Relaxed surfaces of NaGaTi2O6 (Cmcm)

Miller indices refer to the conventional cell with roughly a = 3.7 Å, b = 13.9 Å, c = 8.8 Å. A slab's termination, or an adsorbate's site, needn't be the most stable one. Unless it was free, the lattice is the bulk crystal's, which may come from another functional.

A (010) slab (4 Ga, 4 Na, 24 O and 8 Ti atoms), relaxed in r2SCAN+rVV10:
40
Lattice="3.7079 0 0 0 8.8644 0 0 0 28.629" pbc="T T F"
Na 0 2.216 7.779
O 1.854 0.81 8.544
O 1.854 3.623 8.544
O 1.854 6.648 8.472
Ti 1.854 5.15 9.527
Ti 1.854 8.146 9.527
Ga 1.854 2.216 9.881
O 0 5.122 10.137
O 0 8.175 10.137
O 0 2.216 10.3
O 1.854 6.648 11.097
O 1.854 0.714 11.292
O 1.854 3.718 11.292
Ga 0 6.648 11.583
Ti 0 0.692 11.865
Ti 0 3.74 11.865
O 0 5.22 12.863
O 0 8.077 12.863
O 0 2.216 12.96
Na 1.854 6.648 14.005
Na 1.854 2.216 14.624
O 0 6.648 15.669
O 0 0.787 15.766
O 0 3.645 15.766
Ti 0 5.125 16.764
Ti 0 8.172 16.764
Ga 0 2.216 17.046
O 1.854 5.146 17.337
O 1.854 8.151 17.337
O 1.854 2.216 17.532
O 0 6.648 18.329
O 0 0.69 18.492
O 0 3.742 18.492
Ga 1.854 6.648 18.748
Ti 1.854 0.718 19.102
Ti 1.854 3.714 19.102
O 1.854 5.242 20.085
O 1.854 8.055 20.085
O 1.854 2.216 20.157
Na 0 6.648 20.85

A (010) slab (6 Ga, 6 Na, 36 O and 12 Ti atoms), relaxed in r2SCAN+rVV10 with the first 22 atoms held:
60
Lattice="3.7079 0 0 0 8.8644 0 0 0 35.8415" pbc="T T F"
Na 1.854 6.648 14.007
Na 1.854 2.216 14.622
O 0 6.648 15.668
O 0 0.777 15.766
O 0 3.656 15.766
Ti 0 5.134 16.771
Ti 0 8.163 16.771
Ga 0 2.216 17.027
O 1.854 5.139 17.348
O 1.854 8.158 17.348
O 1.854 2.216 17.511
O 0 6.648 18.33
O 0 0.707 18.493
O 0 3.726 18.493
Ga 1.854 6.648 18.815
Ti 1.854 0.702 19.07
Ti 1.854 3.73 19.07
O 1.854 5.209 20.076
O 1.854 8.088 20.076
O 1.854 2.216 20.173
Na 0 6.648 21.219
Na 0 2.216 21.835
Na 0 2.216 7.779
O 1.854 0.81 8.544
O 1.854 3.623 8.544
O 1.854 6.648 8.472
Ti 1.854 5.15 9.527
Ti 1.854 8.146 9.527
Ga 1.854 2.216 9.881
O 0 5.122 10.137
O 0 8.175 10.137
O 0 2.216 10.3
O 1.854 6.648 11.097
O 1.854 0.714 11.292
O 1.854 3.718 11.292
Ga 0 6.648 11.583
Ti 0 0.692 11.865
Ti 0 3.74 11.865
O 0 5.22 12.863
O 0 8.077 12.863
O 0 2.216 12.96
O 1.854 6.648 22.881
O 1.854 0.787 22.979
O 1.854 3.645 22.979
Ti 1.854 5.125 23.976
Ti 1.854 8.172 23.976
Ga 1.854 2.216 24.259
O 0 5.146 24.549
O 0 8.151 24.549
O 0 2.216 24.745
O 1.854 6.648 25.541
O 1.854 0.69 25.704
O 1.854 3.742 25.704
Ga 0 6.648 25.961
Ti 0 0.718 26.315
Ti 0 3.714 26.315
O 0 5.242 27.297
O 0 8.055 27.297
O 0 2.216 27.369
Na 1.854 6.648 28.063
